Relaxed structures: Cmc21 Si2N2O(110) on P63mc ZnO(10-10)

2 cells of Si2N2O(110) on 3 of ZnO(10-10), with [1-10] along [0001]; the film is strained by +0.0% and −0.3% in the plane and +0.1% along its normal. The learned potential PET-MAD placed the film on the substrate, for up to three pairs of terminations. DFT then relaxed up to 6 Å on each side of the interface, with the rest of the substrate held and the rest of the film rigid, and the same atoms of each slab alone.

The interface (32 N, 64 O, 32 Si and 48 Zn atoms), relaxed in r2SCAN+rVV10:
176
Lattice="0 5.2019 0 -9.6961 0 0 0 0 53.76" pbc="T T F"
O -8.083 3.217 7.359
O -4.851 3.217 7.359
O -1.619 3.217 7.359
Zn -8.087 5.027 7.683
Zn -4.855 5.027 7.683
Zn -1.623 5.027 7.683
Zn -6.467 2.608 8.161
Zn -3.235 2.608 8.161
Zn -0.003 2.608 8.161
O -6.471 0.644 8.288
O -3.239 0.644 8.288
O -0.007 0.644 8.288
O -6.465 3.235 10.117
O -3.233 3.235 10.117
O -0.001 3.235 10.117
Zn -6.465 5.194 10.19
Zn -3.233 5.194 10.19
Zn -0.001 5.194 10.19
Zn -8.081 2.624 11.035
Zn -4.849 2.624 11.035
Zn -1.617 2.624 11.035
O -8.081 0.644 11.066
O -4.849 0.644 11.066
O -1.617 0.644 11.066
Zn -8.08 0.002 12.921
Zn -4.848 0.002 12.921
Zn -1.616 0.002 12.921
O -8.08 3.228 12.921
O -4.848 3.228 12.921
O -1.616 3.228 12.921
O -6.464 0.627 13.854
O -3.232 0.627 13.854
O 0 0.627 13.854
Zn -6.464 2.603 13.854
Zn -3.232 2.603 13.854
Zn 0 2.603 13.854
Zn -6.464 0.002 15.72
Zn -3.232 0.002 15.72
Zn 0 0.002 15.72
O -6.464 3.228 15.72
O -3.232 3.228 15.72
O 0 3.228 15.72
O -8.08 0.627 16.653
O -4.848 0.627 16.653
O -1.616 0.627 16.653
Zn -8.08 2.603 16.653
Zn -4.848 2.603 16.653
Zn -1.616 2.603 16.653
Zn -8.08 0.002 18.519
Zn -4.848 0.002 18.519
Zn -1.616 0.002 18.519
O -8.08 3.228 18.519
O -4.848 3.228 18.519
O -1.616 3.228 18.519
O -6.464 0.627 19.452
O -3.232 0.627 19.452
O 0 0.627 19.452
Zn -6.464 2.603 19.452
Zn -3.232 2.603 19.452
Zn 0 2.603 19.452
Zn -6.464 0.002 21.318
Zn -3.232 0.002 21.318
Zn 0 0.002 21.318
O -6.464 3.228 21.318
O -3.232 3.228 21.318
O 0 3.228 21.318
O -8.08 0.627 22.251
O -4.848 0.627 22.251
O -1.616 0.627 22.251
Zn -8.08 2.603 22.251
Zn -4.848 2.603 22.251
Zn -1.616 2.603 22.251
Zn -1.605 0.03 24.089
O -1.62 3.251 24.116
Zn -7.882 5.149 24.108
Zn -5.059 5.132 24.074
O -8.014 3.185 24.181
O -4.888 3.18 24.166
O -9.524 0.604 24.739
O -3.41 0.599 24.673
Zn -0.046 2.516 25.015
Zn -3.18 2.496 25.05
Zn -6.438 2.574 25.154
O -6.436 0.62 25.417
O -1.673 1.087 26.418
Zn -3.151 5.127 26.463
Zn -0.178 5.169 26.565
O -3.238 3.297 26.938
O -0.073 3.306 26.911
O -6.424 3.374 27.156
Zn -6.307 0.182 27.38
Zn -8.142 2.755 27.675
O -8.65 0.815 27.804
Zn -1.613 2.401 27.777
O -4.311 0.752 27.875
Zn -4.782 2.722 27.882
N -1.904 1.09 29.25
Si -3.514 0.632 29.327
N -6.669 0.886 29.308
Si -8.308 0.547 29.379
O -8.673 4.175 29.735
O -3.812 4.3 29.82
N -9.124 1.644 30.443
N -4.308 1.777 30.357
Si -5.961 1.46 30.72
Si -1.136 1.471 30.698
Si -8.385 3.107 30.978
Si -3.514 3.17 30.98
N -6.704 2.942 31.267
N -1.841 2.95 31.281
O -1.38 0.349 31.859
O -6.135 0.378 31.932
N -4.271 3.64 32.447
N -9.118 3.663 32.433
Si -5.947 4.034 32.385
Si -1.103 4.044 32.383
N -6.698 3.864 33.925
N -1.848 3.874 33.925
Si -8.371 3.491 33.986
Si -3.522 3.49 33.99
O -8.614 1.979 34.523
O -3.766 1.979 34.523
N -9.128 4.592 35.08
N -4.28 4.592 35.08
Si -5.95 4.36 35.4
Si -1.102 4.36 35.4
Si -8.372 0.829 35.642
Si -3.524 0.829 35.642
N -6.702 0.598 35.963
N -1.854 0.598 35.963
O -6.191 3.21 36.518
O -1.343 3.21 36.518
N -9.126 1.311 37.119
N -4.277 1.311 37.119
Si -5.949 1.699 37.056
Si -1.101 1.699 37.056
N -6.703 1.557 38.596
N -1.855 1.557 38.596
Si -8.373 1.168 38.66
Si -3.525 1.168 38.66
O -8.614 4.858 39.197
O -3.766 4.858 39.197
N -9.128 2.269 39.754
N -4.28 2.269 39.754
Si -5.95 2.037 40.074
Si -1.102 2.037 40.074
Si -8.372 3.708 40.316
Si -3.524 3.708 40.316
N -6.702 3.477 40.637
N -1.854 3.477 40.637
O -6.191 0.887 41.192
O -1.343 0.887 41.192
Si -5.944 4.578 41.726
Si -1.096 4.578 41.726
N -9.119 4.205 41.788
N -4.271 4.205 41.788
Si -8.371 4.014 43.325
Si -3.523 4.014 43.325
N -6.694 4.41 43.269
N -1.846 4.41 43.269
O -8.596 2.47 43.774
O -3.748 2.47 43.774
N -9.12 5.101 44.447
N -4.272 5.101 44.447
Si -5.953 4.922 44.734
Si -1.105 4.922 44.734
Si -8.402 1.392 45.016
Si -3.554 1.392 45.016
N -6.708 1.172 45.256
N -1.86 1.172 45.256
O -6.348 3.809 45.892
O -1.5 3.809 45.892
Si -5.759 2.329 45.998
Si -0.911 2.329 45.998
N -9.102 1.972 46.412
N -4.254 1.972 46.412

The strained slab of Cmc21 Si2N2O(110) alone (32 N, 16 O and 32 Si atoms), relaxed in r2SCAN+rVV10:
80
Lattice="0 5.2019 0 -9.6961 0 0 0 0 30.24" pbc="T T F"
N -6.675 0.902 6.562
N -1.827 0.902 6.562
Si -8.18 0.547 6.968
Si -3.332 0.547 6.968
O -8.77 4.271 7.085
O -3.922 4.271 7.085
N -9.129 1.71 7.704
N -4.28 1.71 7.704
Si -5.976 1.484 7.956
Si -1.128 1.485 7.956
Si -8.373 3.157 8.241
Si -3.525 3.157 8.241
N -6.692 2.984 8.52
N -1.844 2.984 8.52
O -6.155 0.413 9.204
O -1.307 0.413 9.204
Si -5.943 4.068 9.649
Si -1.095 4.068 9.649
N -9.112 3.662 9.708
N -4.264 3.662 9.708
N -6.691 3.874 11.189
N -1.843 3.874 11.189
Si -8.364 3.495 11.254
Si -3.515 3.495 11.254
O -8.609 1.984 11.788
O -3.761 1.984 11.788
N -9.122 4.597 12.344
N -4.274 4.597 12.344
Si -5.944 4.365 12.664
Si -1.096 4.365 12.664
Si -8.366 0.834 12.907
Si -3.518 0.834 12.907
N -6.697 0.603 13.227
N -1.849 0.603 13.227
O -6.185 3.215 13.782
O -1.337 3.215 13.782
Si -5.943 1.704 14.321
Si -1.095 1.704 14.321
N -9.12 1.317 14.383
N -4.272 1.317 14.383
Si -8.367 1.174 15.924
Si -3.519 1.174 15.924
N -6.697 1.563 15.861
N -1.849 1.563 15.861
O -8.609 4.863 16.462
O -3.761 4.863 16.462
N -9.122 2.274 17.018
N -4.274 2.274 17.018
Si -5.944 2.043 17.338
Si -1.096 2.043 17.338
Si -8.366 3.713 17.581
Si -3.518 3.713 17.581
N -6.697 3.482 17.901
N -1.849 3.482 17.901
O -6.185 0.892 18.456
O -1.337 0.892 18.456
Si -5.938 4.583 18.991
Si -1.09 4.583 18.991
N -9.114 4.21 19.052
N -4.266 4.21 19.052
N -6.688 4.415 20.533
N -1.84 4.415 20.533
Si -8.366 4.019 20.59
Si -3.518 4.019 20.59
O -8.591 2.475 21.038
O -3.742 2.475 21.038
N -9.114 5.106 21.711
N -4.266 5.106 21.711
Si -5.947 4.927 21.998
Si -1.099 4.927 21.998
Si -8.397 1.397 22.28
Si -3.548 1.397 22.28
N -6.702 1.177 22.521
N -1.854 1.177 22.521
O -6.342 3.814 23.157
O -1.494 3.814 23.157
Si -5.753 2.334 23.262
Si -0.905 2.334 23.262
N -9.097 1.977 23.676
N -4.249 1.977 23.676
